Relaxed structures from a DFT study of one Pt atom on free-standing pristine monolayer 1T-ZrS2

They can include metastable forms and reference structures, such as a clean host or a free molecule. Learned potentials proposed many of the starting structures, and made any amorphous part.

A slab (PtS32Zr16), relaxed in r2SCAN+rVV10:
49
Lattice="14.7135 0 0 -7.3568 12.7423 0 0 0 17" pbc="T T F"
S 0.887 2.647 6.831
S 4.583 2.647 6.776
S 8.288 2.647 6.775
S 11.987 2.649 6.83
S -0.92 5.84 6.822
S 2.737 5.852 6.8
S 6.437 5.858 6.775
S 10.133 5.851 6.8
S -2.761 9.027 6.822
S 0.92 9.028 6.822
S 4.586 9.058 6.83
S 8.284 9.059 6.83
S -4.621 12.189 6.83
S -0.921 12.19 6.8
S 2.781 12.188 6.83
S 6.436 12.212 6.833
Zr 2.749 1.591 8.219
Zr 6.436 1.591 8.214
Zr 10.114 1.59 8.212
Zr 4.589 4.777 8.21
Zr 8.278 4.784 8.216
Zr 6.431 7.965 8.215
Zr -0.92 1.597 8.316
Zr 0.921 4.785 8.261
Zr 11.945 4.779 8.26
Zr -0.925 7.964 8.253
Zr 2.76 7.963 8.26
Zr 10.112 7.962 8.258
Zr 8.274 11.148 8.315
Zr -2.759 11.158 8.261
Zr 0.911 11.152 8.259
Zr 4.595 11.152 8.318
S 6.435 3.717 9.644
S 4.618 0.545 9.668
S 8.256 0.547 9.667
S -0.922 3.728 9.722
S 2.781 3.729 9.668
S 10.092 3.727 9.667
S -2.759 6.905 9.699
S 0.917 6.903 9.7
S 4.6 6.879 9.667
S 8.273 6.878 9.667
S -4.589 10.082 9.721
S -0.92 10.088 9.699
S 2.747 10.082 9.722
S 1.058 0.613 9.805
S 11.814 0.611 9.802
S 6.437 9.93 9.802
Pt 6.437 12.214 10.225

A slab (PtS32Zr16), relaxed in r2SCAN+rVV10:
49
Lattice="14.7135 0 0 -7.3568 12.7423 0 0 0 17" pbc="T T F"
S 8.257 8.858 6.636
S 8.233 2.601 6.829
S -0.91 5.821 6.807
S 2.733 5.83 6.817
S 6.43 5.788 6.761
S 10.117 5.779 6.768
S -2.744 9.035 6.788
S 0.914 9.048 6.815
S 4.538 2.621 6.923
S 12.048 2.58 6.949
S 4.595 9.1 6.862
S -0.941 12.206 6.863
S 2.8 12.168 6.901
S -4.611 12.318 6.885
S 6.359 12.298 6.88
S 0.868 2.537 7.032
Zr 8.301 10.971 7.872
Zr 10.124 1.581 8.224
Zr 8.285 4.746 8.248
Zr 11.959 4.715 8.243
Zr 6.383 7.859 8.167
Zr 10.143 7.883 8.189
Zr -0.925 7.954 8.239
Zr 2.755 7.994 8.227
Zr 6.451 1.562 8.336
Zr 0.901 4.8 8.27
Zr 4.58 4.762 8.254
Zr -2.75 11.113 8.304
Zr 0.948 11.153 8.295
Zr 2.77 1.644 8.473
Zr 4.705 11.195 8.471
Zr -0.844 1.542 8.671
S 8.273 6.881 9.63
S -4.696 10.043 9.565
S 8.265 0.519 9.743
S 6.437 3.729 9.705
S 10.094 3.72 9.69
S -2.782 6.915 9.662
S 0.914 6.923 9.694
S 4.604 6.904 9.667
S -0.943 10.054 9.715
S 2.732 10.05 9.745
S 4.606 0.467 9.784
S 2.785 3.846 9.767
S -0.96 3.864 9.796
S 6.435 9.89 9.775
S 11.79 0.563 9.868
Pt 7.378 11.983 10.065
S 1.028 1.226 10.364

A slab (PtS32Zr16), relaxed in r2SCAN+rVV10:
49
Lattice="14.7135 0 0 -7.3568 12.7423 0 0 0 17" pbc="T T F"
S 11.796 2.75 6.633
S 8.225 2.701 6.76
S -0.906 5.876 6.785
S 6.366 5.859 6.829
S 10.059 5.901 6.767
S 0.934 9.038 6.814
S -2.776 9.072 6.807
S -0.944 12.221 6.816
S 1.004 2.619 6.881
S 4.535 2.646 6.923
S 2.741 5.852 6.861
S 4.578 9.11 6.9
S 6.471 12.128 6.879
S 2.818 12.2 6.86
S 8.256 9.171 6.95
S -4.73 12.254 7.033
Zr 13.648 1.733 7.868
Zr 9.997 1.627 8.168
Zr 8.25 4.829 8.245
Zr 11.896 4.872 8.186
Zr -0.933 7.993 8.234
Zr 6.428 8.004 8.226
Zr 10.06 8.027 8.245
Zr 0.942 11.161 8.227
Zr 6.41 1.614 8.253
Zr 0.89 4.831 8.303
Zr 4.575 4.832 8.335
Zr 2.772 8.013 8.293
Zr -2.749 11.151 8.27
Zr 2.803 1.604 8.475
Zr 4.689 11.247 8.467
Zr -6.444 11.268 8.672
S -1.011 3.681 9.562
S 10.093 3.752 9.628
S 8.28 0.563 9.665
S 6.445 3.737 9.703
S -2.761 6.902 9.66
S 0.876 6.927 9.713
S 4.579 6.925 9.743
S 8.264 6.908 9.69
S -0.907 10.099 9.693
S 2.711 10.11 9.744
S 4.721 0.517 9.766
S 11.784 0.656 9.773
S 2.704 3.783 9.784
S -4.493 10.006 9.797
S 6.378 9.957 9.868
Pt 14.069 0.43 10.061
S 1.577 0.303 10.367

A slab (PtS32Zr16), relaxed in r2SCAN+rVV10:
49
Lattice="14.7135 0 0 -7.3568 12.7423 0 0 0 17" pbc="T T F"
S 0.918 2.612 6.832
S 4.574 2.587 6.83
S 8.274 2.59 6.801
S 11.975 2.588 6.83
S -0.89 5.791 6.829
S 2.725 5.791 6.829
S 6.422 5.79 6.775
S 10.127 5.79 6.775
S -2.742 8.995 6.801
S 0.918 8.981 6.822
S 4.577 8.995 6.801
S 8.274 8.999 6.775
S -4.59 12.2 6.83
S -0.924 12.17 6.822
S 2.759 12.17 6.822
S 6.425 12.2 6.83
Zr 4.593 4.736 8.212
Zr 8.274 4.732 8.214
Zr 11.955 4.736 8.212
Zr 6.431 7.925 8.215
Zr 10.117 7.925 8.215
Zr 0.918 11.108 8.248
Zr 8.274 11.112 8.213
Zr 2.758 1.55 8.317
Zr 13.791 1.55 8.317
Zr 6.439 1.555 8.262
Zr 10.11 1.555 8.262
Zr 0.918 4.736 8.316
Zr -0.927 7.923 8.261
Zr 2.762 7.923 8.261
Zr -2.762 11.101 8.262
Zr 4.597 11.101 8.262
S 8.274 6.86 9.645
S 4.605 0.483 9.722
S 8.274 0.486 9.699
S 11.943 0.483 9.722
S 6.455 3.689 9.668
S 10.094 3.689 9.668
S -2.784 6.869 9.667
S 0.918 6.871 9.722
S 4.619 6.869 9.667
S -4.603 10.021 9.668
S -0.92 10.046 9.699
S 2.755 10.046 9.699
S 6.438 10.021 9.668
S 0.918 0.328 9.803
S -1.06 3.755 9.801
S 2.895 3.755 9.801
Pt 0.918 2.612 10.225

A slab (PtS32Zr16), relaxed in r2SCAN+rVV10:
49
Lattice="14.7135 0 0 -7.3568 12.7423 0 0 0 17" pbc="T T F"
S 6.298 12.312 6.635
S 8.247 2.718 6.829
S 11.911 2.686 6.76
S 2.777 5.833 6.815
S -0.918 5.867 6.817
S 0.894 9.028 6.808
S 4.595 9.008 6.787
S 2.701 12.241 6.768
S 0.981 2.621 6.861
S 4.537 2.641 6.901
S 6.44 5.859 6.862
S 10.113 5.908 6.922
S 8.371 8.983 6.884
S -4.488 12.234 6.88
S -2.838 9.13 7.032
S -1.034 12.168 6.95
Zr 8.105 11.219 7.873
Zr 6.419 1.592 8.227
Zr 10.081 1.601 8.246
Zr 13.728 1.689 8.169
Zr 0.943 4.765 8.228
Zr 2.749 7.972 8.236
Zr 0.859 11.177 8.244
Zr 4.509 11.164 8.189
Zr -2.768 4.801 8.253
Zr 4.584 4.754 8.296
Zr 8.24 4.782 8.336
Zr -0.895 7.967 8.271
Zr 6.399 7.976 8.302
Zr 2.743 1.479 8.466
Zr -4.563 7.929 8.473
Zr -2.845 11.108 8.671
S 11.934 0.545 9.63
S 6.444 10.194 9.565
S 8.287 0.549 9.691
S -0.924 3.709 9.667
S 6.43 3.733 9.744
S 10.123 3.71 9.704
S 2.737 3.757 9.745
S 0.937 6.897 9.694
S 4.578 6.939 9.714
S 2.779 10.101 9.662
S 0.746 0.627 9.771
S -2.664 6.814 9.766
S 8.214 6.927 9.783
S -0.775 10.048 9.797
S 4.703 0.658 9.868
Pt -5.268 11.509 10.066
S -4.053 9.644 10.365
